Relaxed structures from a DFT study of the perfect basal screw dislocation in ZnO (P63mc)

They can include metastable forms and reference structures, such as a clean host or a free molecule. Learned potentials proposed many of the starting structures, and made any amorphous part.

A clean dipole's atoms and cell (144 O and 144 Zn atoms), relaxed in r2SCAN:
288
Lattice="16.8602 -15.5683 1.6174 16.7856 15.5684 -1.618 0 0 6.4705" pbc="T T T"
O 23.577 7.456 -0.679
Zn 10.485 8.087 -0.653
O 12.351 7.47 -0.468
Zn 21.72 8.099 -0.484
O 21.721 10.077 -0.471
Zn 12.354 10.686 -0.48
O 21.716 4.888 -0.383
Zn 12.36 5.496 -0.397
O 17.968 7.484 -0.388
Zn 16.098 8.101 -0.382
O 16.102 10.076 -0.386
Zn 17.97 10.7 -0.382
O 16.105 4.882 -0.303
Zn 17.971 5.51 -0.299
O 17.965 12.675 -0.304
Zn 16.095 13.293 -0.296
O 12.339 2.275 -0.185
Zn 21.701 2.917 -0.207
O 17.96 2.289 -0.131
Zn 16.094 2.91 -0.127
O 16.139 -0.303 0.131
Zn 18.006 0.322 0.126
O 21.762 -0.299 0.188
Zn 12.385 0.315 0.195
O 3.933 2.286 0.207
Zn 30.11 2.907 0.185
O 18.003 -2.894 0.305
Zn 16.132 -2.276 0.298
Zn 23.606 0.351 0.332
O 12.389 -2.909 0.382
Zn 21.75 -2.273 0.398
O 10.54 -0.305 0.412
O 26.311 2.244 0.367
Zn 7.713 2.864 0.459
O 23.613 -2.88 0.612
Zn 10.532 -2.27 0.581
O 7.714 4.841 0.587
Zn 26.372 5.474 0.614
O 10.529 -5.503 0.677
Zn 23.62 -4.859 0.655
O 27.351 -5.503 0.942
Zn 24.515 8.09 0.94
Zn 6.797 -4.859 0.964
O 6.79 -2.88 1.007
Zn 27.355 -2.27 1.038
O 24.537 4.841 1.032
Zn 9.549 5.474 1.006
O 9.545 7.453 0.966
O 20.774 7.486 1.133
O 13.296 10.068 1.136
Zn 20.778 10.698 1.148
O 29.212 -2.909 1.237
Zn 4.928 -2.273 1.221
O 27.363 -0.305 1.207
Zn 24.537 2.864 1.161
O 13.302 4.874 1.22
Zn 20.776 5.512 1.234
O 15.161 7.477 1.236
Zn 13.292 8.093 1.15
Zn 18.907 8.105 1.231
O 18.909 10.08 1.235
Zn 15.162 10.694 1.232
Zn 6.783 0.351 1.288
O 9.488 2.243 1.252
O 18.909 4.889 1.319
Zn 15.167 5.503 1.315
O 15.158 12.668 1.32
Zn 18.904 13.296 1.316
O 4.939 -0.299 1.431
Zn 29.208 0.315 1.424
O 20.756 2.286 1.413
Zn 13.287 2.907 1.434
O 32.962 -0.303 1.488
Zn 1.183 0.322 1.493
O 15.153 2.285 1.49
Zn 18.897 2.917 1.486
O 15.19 -13.283 1.746
O 18.95 -0.3 1.746
Zn 15.196 0.317 1.746
Zn 18.934 -12.652 1.751
O 13.334 -0.309 1.816
Zn 20.814 0.335 1.798
O 29.162 2.276 1.804
Zn 4.878 2.917 1.827
O 18.947 -10.679 1.918
Zn 15.204 -10.066 1.922
O 15.196 -2.9 1.917
Zn 18.941 -2.273 1.921
O 13.339 -10.694 2.017
Zn 20.813 -10.056 2.002
O 15.199 -8.091 2.001
Zn 18.944 -7.463 2.006
O 18.947 -5.488 2.002
Zn 15.199 -4.874 2.004
O 20.809 -2.893 2.018
Zn 13.327 -2.28 1.998
O 24.616 -0.278 1.991
Zn 9.551 0.331 2.02
Zn 27.307 2.893 1.984
O 20.811 -8.082 2.104
Zn 13.329 -7.475 2.087
O 13.334 -5.501 2.101
Zn 20.816 -4.87 2.088
O 6.709 2.251 2.05
O 9.575 -2.893 2.203
Zn 24.567 -2.251 2.223
O 27.328 4.854 2.231
Zn 6.762 5.476 2.209
O 9.582 -8.116 2.271
Zn 24.553 -7.478 2.297
O 24.557 -5.499 2.273
Zn 9.588 -4.87 2.292
O 7.734 -5.499 2.581
Zn 26.411 -4.87 2.563
Zn 7.744 -2.251 2.632
O 10.505 4.854 2.623
Zn 23.585 5.476 2.645
O 23.577 7.456 2.556
Zn 10.485 8.087 2.582
O 26.398 -2.893 2.652
O 3.986 -2.893 2.836
Zn 26.374 0.331 2.835
O 23.532 2.251 2.804
Zn 12.36 5.496 2.838
O 12.351 7.47 2.768
O 17.968 7.484 2.848
Zn 21.72 8.099 2.752
O 16.101 10.076 2.849
O 21.721 10.077 2.765
Zn 12.354 10.686 2.756
Zn 30.149 -2.279 2.857
O 7.793 -0.278 2.863
Zn 10.484 2.893 2.871
O 16.105 4.882 2.932
O 21.716 4.888 2.852
Zn 17.971 5.51 2.936
Zn 16.098 8.101 2.854
Zn 17.97 10.7 2.854
O 17.965 12.675 2.931
Zn 16.095 13.293 2.939
O 30.157 -0.309 3.038
O 12.339 2.275 3.05
Zn 21.701 2.917 3.028
O 2.127 -0.3 3.108
Zn 3.991 0.335 3.057
Zn 32.019 0.317 3.108
O 17.96 2.289 3.104
Zn 16.094 2.91 3.108
O 17.997 -13.28 3.368
Zn 16.131 -12.658 3.364
O 16.139 -0.303 3.366
O 21.762 -0.299 3.423
Zn 12.385 0.315 3.43
Zn 18.006 0.322 3.361
O 3.933 2.286 3.442
Zn 30.11 2.907 3.42
O 16.142 -10.686 3.54
Zn 18.008 -10.059 3.536
O 18.003 -2.894 3.54
Zn 16.132 -2.276 3.533
O 21.753 -10.68 3.619
Zn 12.398 -10.073 3.634
O 18.006 -8.085 3.624
Zn 16.136 -7.467 3.618
O 16.139 -5.493 3.623
Zn 18.007 -4.869 3.618
O 12.389 -2.909 3.618
Zn 21.75 -2.273 3.633
O 10.54 -0.305 3.647
Zn 23.606 0.351 3.567
O 26.311 2.243 3.602
O 12.388 -8.098 3.704
Zn 21.757 -7.469 3.72
O 21.758 -5.491 3.707
Zn 12.392 -4.882 3.716
Zn 7.714 2.864 3.694
O 23.613 -2.88 3.847
Zn 10.532 -2.27 3.816
O 7.714 4.841 3.823
Zn 26.372 5.474 3.849
O 23.614 -8.112 3.915
Zn 10.523 -7.481 3.89
O 10.529 -5.503 3.912
Zn 23.62 -4.859 3.89
O 27.351 -5.503 4.178
Zn 6.797 -4.859 4.2
O 6.79 -2.88 4.243
Zn 9.549 5.474 4.241
O 9.545 7.453 4.201
Zn 24.515 8.09 4.175
Zn 27.355 -2.27 4.273
O 24.537 4.841 4.267
O 27.363 -0.305 4.442
Zn 24.537 2.864 4.396
O 20.774 7.486 4.368
Zn 13.292 8.093 4.385
O 13.296 10.068 4.371
Zn 20.778 10.698 4.383
O 29.212 -2.909 4.472
Zn 4.928 -2.273 4.457
Zn 6.783 0.351 4.523
O 9.488 2.243 4.487
O 13.302 4.874 4.456
Zn 15.167 5.503 4.55
Zn 20.776 5.512 4.47
O 15.161 7.477 4.471
Zn 18.907 8.105 4.466
O 18.909 10.08 4.47
Zn 15.162 10.694 4.468
O 20.756 2.286 4.648
O 18.909 4.889 4.554
O 15.158 12.668 4.555
Zn 18.904 13.296 4.551
O 4.939 -0.299 4.667
O 32.962 -0.303 4.723
Zn 1.183 0.322 4.729
Zn 29.208 0.315 4.659
O 15.153 2.285 4.726
Zn 13.287 2.906 4.669
Zn 18.897 2.917 4.721
O 15.19 -13.283 4.981
Zn 18.934 -12.652 4.986
O 18.95 -0.3 4.981
Zn 15.196 0.317 4.981
Zn 20.814 0.335 5.033
O 29.162 2.275 5.039
O 13.334 -0.309 5.052
Zn 4.878 2.917 5.062
O 18.947 -10.679 5.153
Zn 15.204 -10.066 5.157
Zn 20.813 -10.056 5.237
O 15.198 -8.091 5.236
Zn 18.944 -7.463 5.241
O 18.947 -5.488 5.237
Zn 15.199 -4.874 5.239
O 15.196 -2.9 5.152
Zn 13.327 -2.28 5.233
Zn 18.941 -2.273 5.156
O 24.616 -0.278 5.226
Zn 27.307 2.893 5.219
O 13.339 -10.694 5.252
O 20.811 -8.082 5.339
Zn 13.329 -7.475 5.322
O 13.334 -5.501 5.336
Zn 20.816 -4.87 5.324
O 20.809 -2.893 5.253
Zn 9.551 0.331 5.255
O 6.709 2.251 5.285
O 9.575 -2.893 5.438
Zn 6.762 5.476 5.444
O 9.582 -8.116 5.506
Zn 24.553 -7.479 5.532
O 24.557 -5.499 5.508
Zn 9.588 -4.87 5.527
Zn 24.567 -2.251 5.458
O 27.328 4.854 5.466
O 7.734 -5.499 5.817
Zn 26.411 -4.87 5.798
O 26.398 -2.893 5.887
Zn 7.744 -2.251 5.867
O 10.505 4.854 5.859
Zn 23.585 5.476 5.881
O 23.532 2.251 6.04
O 3.986 -2.893 6.071
Zn 30.149 -2.279 6.092
O 7.793 -0.278 6.099
Zn 26.374 0.331 6.07
Zn 10.484 2.893 6.106
O 2.127 -0.3 6.343
O 30.157 -0.309 6.273
Zn 3.991 0.335 6.292
Zn 32.019 0.317 6.343
O 17.997 -13.28 6.603
Zn 16.131 -12.658 6.599
O 16.142 -10.686 6.775
Zn 18.008 -10.059 6.771
O 21.753 -10.68 6.855
Zn 12.398 -10.072 6.869
O 12.388 -8.098 6.94
O 18.006 -8.085 6.859
Zn 16.136 -7.467 6.853
O 16.139 -5.493 6.858
O 21.758 -5.491 6.942
Zn 18.007 -4.869 6.854
Zn 21.757 -7.469 6.955
Zn 12.392 -4.882 6.952
Zn 10.523 -7.481 7.125
O 23.614 -8.112 7.151

A clean dipole's atoms and cell (144 O and 144 Zn atoms), relaxed in r2SCAN:
288
Lattice="16.8219 -15.5981 1.6165 16.7682 15.5981 -1.6167 0 0 6.4705" pbc="T T T"
O 24.468 7.47 -0.675
O 11.405 10.084 -0.671
Zn 11.398 8.106 -0.65
O 13.262 7.485 -0.465
Zn 22.613 8.118 -0.48
O 22.616 10.097 -0.467
Zn 13.266 10.71 -0.477
O 22.607 4.898 -0.38
Zn 13.269 5.51 -0.394
O 18.869 7.498 -0.385
Zn 17.001 8.12 -0.379
O 17.006 10.095 -0.384
Zn 18.872 10.724 -0.379
O 17.005 4.892 -0.3
Zn 18.87 5.524 -0.296
O 18.87 12.699 -0.3
Zn 17.002 13.322 -0.293
O 13.246 2.28 -0.181
Zn 22.59 2.926 -0.204
O 18.857 2.293 -0.128
Zn 16.993 2.92 -0.123
O 17.01 15.295 -0.125
O 17.037 -0.304 0.135
Zn 18.902 0.327 0.13
O 22.649 -0.299 0.192
Zn 13.291 0.319 0.2
O 4.854 2.291 0.212
O 18.897 -2.899 0.311
Zn 17.028 -2.276 0.303
Zn 24.491 0.356 0.337
O 13.293 -2.915 0.388
Zn 22.637 -2.274 0.403
O 11.447 -0.306 0.417
O 27.195 2.247 0.372
Zn 8.627 2.872 0.465
O 24.498 -2.885 0.616
Zn 11.437 -2.271 0.586
O 8.628 4.85 0.593
Zn 27.257 5.487 0.619
O 11.431 -5.514 0.681
Zn 24.503 -4.865 0.66
Zn 7.707 -4.865 0.967
O 7.703 -2.885 1.01
Zn 28.232 -2.271 1.041
O 25.423 4.85 1.035
Zn 10.462 5.488 1.009
O 10.46 7.467 0.969
O 21.67 7.5 1.136
O 14.205 10.087 1.139
O 30.088 -2.914 1.239
Zn 5.842 -2.274 1.224
O 28.242 -0.306 1.21
Zn 25.422 2.872 1.163
O 14.207 4.884 1.223
Zn 21.67 5.526 1.237
O 16.067 7.492 1.238
Zn 14.2 8.112 1.153
Zn 19.805 8.124 1.234
O 19.809 10.1 1.238
Zn 16.069 10.718 1.235
Zn 21.676 10.722 1.151
Zn 7.696 0.356 1.291
O 10.4 2.247 1.256
O 19.805 4.899 1.321
Zn 16.071 5.517 1.317
O 16.068 12.693 1.323
O 5.854 -0.299 1.435
Zn 30.086 0.319 1.428
O 21.649 2.291 1.416
Zn 14.191 2.916 1.438
Zn 2.107 0.327 1.497
O 16.055 2.29 1.494
Zn 19.791 2.926 1.489
O 16.082 -13.308 1.75
Zn 14.218 -12.682 1.807
Zn 19.818 -12.672 1.756
O 14.236 -0.31 1.821
O 19.843 -0.3 1.751
Zn 16.096 0.321 1.751
Zn 21.705 0.34 1.802
O 30.041 2.28 1.809
Zn 5.796 2.926 1.832
O 19.832 -10.699 1.924
Zn 16.098 -10.081 1.927
O 16.095 -2.905 1.923
Zn 19.833 -2.273 1.926
O 14.234 -10.715 2.021
Zn 21.697 -10.072 2.008
O 16.094 -8.106 2.007
Zn 19.832 -7.474 2.012
O 19.835 -5.498 2.008
Zn 16.096 -4.88 2.01
O 21.698 -2.898 2.023
Zn 14.227 -2.28 2.003
O 25.499 -0.278 1.996
Zn 10.461 0.334 2.024
Zn 28.188 2.902 1.989
O 5.812 4.898 2.009
O 21.697 -8.098 2.109
Zn 14.227 -7.486 2.092
O 14.232 -5.511 2.106
Zn 21.703 -4.876 2.094
O 7.625 2.255 2.056
O 10.484 -2.899 2.208
Zn 25.449 -2.252 2.227
O 28.211 4.863 2.236
Zn 7.68 5.49 2.215
O 10.487 -8.131 2.276
Zn 25.431 -7.49 2.301
O 25.437 -5.509 2.278
Zn 10.494 -4.876 2.296
Zn 8.636 -7.49 2.56
O 8.642 -5.509 2.584
Zn 27.289 -4.876 2.566
Zn 8.654 -2.252 2.635
O 11.415 4.864 2.627
Zn 24.475 5.49 2.648
O 24.468 7.471 2.56
Zn 11.398 8.106 2.586
O 11.405 10.084 2.564
O 27.279 -2.899 2.655
O 4.903 -2.898 2.839
Zn 27.256 0.334 2.838
O 24.42 2.255 2.808
Zn 13.269 5.51 2.841
O 13.262 7.485 2.771
Zn 22.613 8.118 2.755
O 22.616 10.097 2.768
Zn 13.266 10.71 2.759
Zn 3.038 -2.273 2.936
Zn 31.023 -2.28 2.859
O 8.703 -0.278 2.866
Zn 11.393 2.902 2.874
O 17.005 4.891 2.935
O 22.607 4.898 2.855
Zn 18.87 5.524 2.939
O 18.869 7.498 2.85
Zn 17.001 8.12 2.856
O 17.006 10.095 2.852
Zn 18.872 10.724 2.857
O 18.87 12.699 2.935
Zn 17.001 13.322 2.943
O 31.032 -0.31 3.041
Zn 22.59 2.926 3.031
O 3.048 -0.3 3.112
Zn 4.91 0.34 3.061
Zn 32.891 0.321 3.112
O 13.246 2.28 3.054
O 18.857 2.293 3.108
Zn 16.993 2.92 3.112
O 17.01 15.294 3.111
O 18.884 -13.305 3.372
Zn 17.02 -12.678 3.368
O 17.037 -0.304 3.371
O 22.649 -0.299 3.428
Zn 13.29 0.319 3.435
Zn 18.902 0.327 3.366
O 4.854 2.291 3.447
O 17.032 -10.707 3.545
Zn 18.897 -10.074 3.541
O 18.897 -2.899 3.546
Zn 17.028 -2.276 3.539
Zn 13.296 -10.088 3.639
O 18.896 -8.1 3.63
Zn 17.028 -7.478 3.624
O 17.033 -5.503 3.629
Zn 18.899 -4.874 3.624
O 13.293 -2.915 3.623
Zn 22.637 -2.274 3.638
Zn 24.492 0.355 3.571
O 27.195 2.247 3.607
O 13.289 -8.114 3.71
Zn 22.64 -7.48 3.726
O 22.643 -5.501 3.713
Zn 13.293 -4.888 3.722
O 11.447 -0.306 3.653
Zn 8.627 2.873 3.7
Zn 11.437 -2.271 3.821
O 8.628 4.85 3.829
O 24.495 -8.128 3.92
Zn 11.425 -7.492 3.895
O 11.432 -5.514 3.917
Zn 24.502 -4.865 3.895
O 24.498 -2.885 3.851
Zn 27.257 5.488 3.854
Zn 7.707 -4.865 4.202
O 7.703 -2.885 4.246
Zn 10.462 5.488 4.244
O 10.46 7.467 4.205
Zn 28.233 -2.271 4.276
O 25.423 4.85 4.27
O 28.242 -0.306 4.445
Zn 25.422 2.873 4.398
O 21.67 7.5 4.372
Zn 14.2 8.112 4.388
O 14.205 10.087 4.375
Zn 21.676 10.722 4.387
O 30.088 -2.915 4.474
Zn 5.842 -2.274 4.459
Zn 7.697 0.355 4.526
O 10.4 2.247 4.491
O 14.207 4.884 4.459
Zn 21.67 5.526 4.472
O 16.067 7.492 4.474
Zn 19.805 8.124 4.469
O 19.809 10.1 4.473
Zn 16.069 10.718 4.471
O 19.805 4.899 4.557
Zn 16.07 5.517 4.553
O 16.068 12.693 4.558
O 5.855 -0.299 4.671
Zn 2.107 0.327 4.732
Zn 30.086 0.319 4.663
O 16.055 2.29 4.73
O 21.649 2.291 4.651
Zn 14.191 2.916 4.673
Zn 19.791 2.926 4.724
O 16.082 -13.308 4.985
Zn 14.218 -12.682 5.042
Zn 19.818 -12.672 4.991
O 19.843 -0.3 4.986
Zn 16.096 0.321 4.986
Zn 21.705 0.34 5.037
O 30.041 2.28 5.044
O 14.236 -0.309 5.056
Zn 5.796 2.926 5.068
O 19.832 -10.699 5.159
Zn 16.097 -10.081 5.163
Zn 21.697 -10.072 5.243
O 16.094 -8.106 5.242
Zn 19.832 -7.474 5.247
O 19.836 -5.498 5.243
Zn 16.096 -4.88 5.245
O 16.095 -2.905 5.158
Zn 14.227 -2.28 5.238
Zn 19.833 -2.273 5.162
O 25.498 -0.278 5.232
Zn 28.188 2.902 5.225
O 5.812 4.898 5.244
O 14.234 -10.715 5.257
O 21.697 -8.098 5.344
Zn 14.227 -7.486 5.327
O 14.232 -5.511 5.341
Zn 21.703 -4.876 5.329
O 21.698 -2.898 5.258
Zn 10.461 0.334 5.26
O 7.625 2.255 5.291
O 10.484 -2.899 5.443
O 10.487 -8.131 5.511
Zn 25.431 -7.49 5.536
O 25.437 -5.509 5.513
Zn 10.494 -4.876 5.531
Zn 25.449 -2.252 5.463
O 28.211 4.863 5.472
Zn 7.68 5.49 5.45
Zn 8.636 -7.49 5.796
O 8.642 -5.509 5.819
Zn 27.289 -4.876 5.801
O 27.279 -2.898 5.89
Zn 8.654 -2.252 5.87
O 11.415 4.863 5.862
Zn 24.475 5.49 5.884
O 24.42 2.256 6.043
O 4.903 -2.898 6.074
Zn 31.023 -2.28 6.094
O 8.704 -0.278 6.102
Zn 27.256 0.334 6.073
Zn 11.393 2.902 6.109
Zn 3.038 -2.273 6.171
O 3.048 -0.3 6.347
O 31.032 -0.31 6.277
Zn 4.91 0.34 6.296
Zn 32.891 0.321 6.347
O 18.884 -13.305 6.608
Zn 17.02 -12.679 6.603
O 17.032 -10.707 6.78
Zn 18.897 -10.074 6.776
Zn 13.296 -10.088 6.874
O 13.289 -8.114 6.945
O 18.896 -8.1 6.865
Zn 17.028 -7.478 6.859
O 17.033 -5.503 6.864
O 22.642 -5.501 6.948
Zn 18.899 -4.874 6.86
Zn 22.64 -7.48 6.961
Zn 13.293 -4.888 6.957
Zn 11.425 -7.492 7.13
O 24.495 -8.128 7.155
